Relaxed surfaces of GaCo3 (P4/mmm)

Miller indices refer to the conventional cell with roughly a = 2.8 Å, c = 5.7 Å. A slab's termination, or an adsorbate's site, needn't be the most stable one. Unless it was free, the lattice is the bulk crystal's, which may come from another functional.

A (102) slab (18 Co and 6 Ga atoms, net moment 30.9 μB), relaxed in r2SCAN:
24
Lattice="2.8499 0 0 0 8.0398 0 0 0 24.174" pbc="T T F"
Ga 0 3.93 6.961
Co 1.425 1.852 7.051
Co 1.425 6.006 7.124
Co 0 7.966 7.179
Co 0 5.969 9.02
Ga 0 1.972 9.059
Co 1.425 7.938 9.077
Co 1.425 4.035 9.158
Co 1.425 5.945 11.007
Co 1.425 2.02 11.134
Co 0 3.981 11.079
Ga 0 7.998 11.113
Co 1.425 3.915 13.04
Co 0 1.954 13.095
Ga 0 5.976 13.061
Co 1.425 8.03 13.167
Co 1.425 1.899 15.016
Ga 0 3.963 15.115
Co 1.425 6.037 15.097
Co 0 8.006 15.154
Co 0 6.009 16.995
Co 1.425 4.083 17.123
Co 1.425 7.969 17.05
Ga 0 2.005 17.213

A (001) slab (18 Co and 6 Ga atoms, net moment 31.1 μB), relaxed in r2SCAN:
24
Lattice="2.8499 0 0 0 5.6999 0 0 0 31.0302" pbc="T T F"
Ga 0 0 7.159
Co 1.425 1.514 8.526
Co 1.425 4.186 8.526
Co 0 0 9.798
Co 0 2.85 9.877
Co 1.425 1.401 11.202
Co 1.425 4.299 11.202
Ga 0 0 12.681
Ga 0 2.85 12.669
Co 1.425 1.429 14.174
Co 1.425 4.271 14.174
Co 0 0 15.511
Co 0 2.85 15.519
Co 1.425 1.421 16.856
Co 1.425 4.279 16.856
Ga 0 2.85 18.349
Ga 0 0 18.361
Co 1.425 1.449 19.828
Co 1.425 4.251 19.828
Co 0 0 21.153
Co 0 2.85 21.233
Co 1.425 1.336 22.504
Co 1.425 4.364 22.504
Ga 0 2.85 23.871

A (110) slab (18 Co and 6 Ga atoms, net moment 30.9 μB), relaxed in r2SCAN:
24
Lattice="4.0304 0 0 0 5.6701 0 0 0 24.0961" pbc="T T F"
Ga 0 0 6.784
Co 2.015 1.477 7.068
Co 0 2.835 7.083
Co 2.015 4.193 7.068
Ga 2.015 0 9.028
Co 0 1.483 9.044
Co 2.015 2.835 8.971
Co 0 4.187 9.044
Ga 0 0 11.05
Co 2.015 1.5 11.037
Co 0 2.835 11.035
Co 2.015 4.17 11.037
Ga 2.015 0 13.046
Co 0 1.5 13.059
Co 2.015 2.835 13.061
Co 0 4.17 13.059
Ga 0 0 15.068
Co 2.015 1.483 15.052
Co 0 2.835 15.125
Co 2.015 4.187 15.052
Co 0 1.477 17.028
Co 2.015 2.835 17.013
Co 0 4.193 17.028
Ga 2.015 0 17.312

A (101) slab (30 Co and 10 Ga atoms, net moment 51.9 μB), relaxed in r2SCAN:
40
Lattice="2.8499 0 0 0 12.692 0 0 0 26.7519" pbc="T T F"
Co 0 2.503 7.179
Co 1.425 0.712 7.788
Co 1.425 7.098 7.873
Ga 0 5.009 8.069
Ga 0 11.384 8.164
Co 1.425 9.419 8.813
Co 1.425 3.143 8.945
Co 0 1.236 9.601
Co 0 7.599 9.627
Co 1.425 5.742 10.241
Co 1.425 12.099 10.245
Ga 0 3.792 10.848
Ga 0 10.112 10.757
Co 1.425 1.811 11.469
Co 1.425 8.178 11.477
Co 0 6.317 12.103
Co 0 12.647 12.096
Co 1.425 10.816 12.746
Co 1.425 4.488 12.79
Ga 0 2.506 13.376
Ga 0 8.852 13.376
Co 1.425 0.525 13.961
Co 1.425 6.888 14.005
Co 0 11.388 14.649
Co 0 5.057 14.656
Co 1.425 3.202 15.283
Co 1.425 9.526 15.275
Ga 0 1.221 15.904
Ga 0 7.593 15.994
Co 1.425 5.605 16.507
Co 1.425 11.963 16.511
Co 0 10.106 17.125
Co 0 3.776 17.15
Co 1.425 1.87 17.807
Co 1.425 8.285 17.939
Ga 0 6.321 18.588
Ga 0 0.003 18.682
Co 1.425 10.607 18.878
Co 1.425 4.301 18.964
Co 0 2.51 19.573

A (103) slab (42 Co and 14 Ga atoms, net moment 72.4 μB), relaxed in r2SCAN with the first 22 atoms held:
56
Lattice="2.8499 0 0 0 20.5182 0 0 0 25.0458" pbc="T T F"
Co 1.425 7.521 10.615
Co 1.425 17.78 10.615
Co 0 9.451 10.948
Co 0 19.71 10.948
Co 1.425 1.122 11.28
Co 1.425 11.381 11.28
Ga 0 3.134 11.735
Ga 0 13.393 11.735
Co 1.425 5.145 12.191
Co 1.425 15.405 12.191
Co 0 7.076 12.523
Co 0 17.335 12.523
Co 1.425 9.006 12.855
Co 1.425 19.265 12.855
Ga 0 0.759 13.31
Ga 0 11.018 13.31
Co 1.425 2.77 13.766
Co 1.425 13.029 13.766
Co 0 4.701 14.098
Co 0 14.96 14.098
Co 1.425 6.631 14.43
Co 1.425 16.89 14.43
Ga 0 0.136 7.101
Co 1.425 2.093 7.522
Co 1.425 12.19 7.561
Co 0 3.97 7.905
Co 0 14.1 7.918
Co 1.425 5.851 8.166
Co 1.425 16.022 8.158
Ga 0 18.058 8.422
Ga 0 7.893 8.472
Co 1.425 9.884 9.043
Co 1.425 20.053 9.058
Co 0 11.795 9.349
Co 0 1.514 9.369
Co 1.425 3.481 9.733
Co 1.425 13.741 9.769
Ga 0 15.771 10.149
Ga 0 5.525 10.16
Ga 0 8.626 14.886
Ga 0 18.899 14.897
Co 1.425 0.411 15.277
Co 1.425 10.67 15.313
Co 0 2.356 15.697
Co 0 12.638 15.677
Co 1.425 4.268 16.003
Co 1.425 14.617 15.988
Ga 0 6.259 16.574
Ga 0 16.611 16.624
Co 1.425 8.3 16.879
Co 1.425 18.648 16.888
Co 0 0.052 17.128
Co 0 10.181 17.141
Co 1.425 1.961 17.485
Co 1.425 12.058 17.524
Ga 0 14.015 17.945
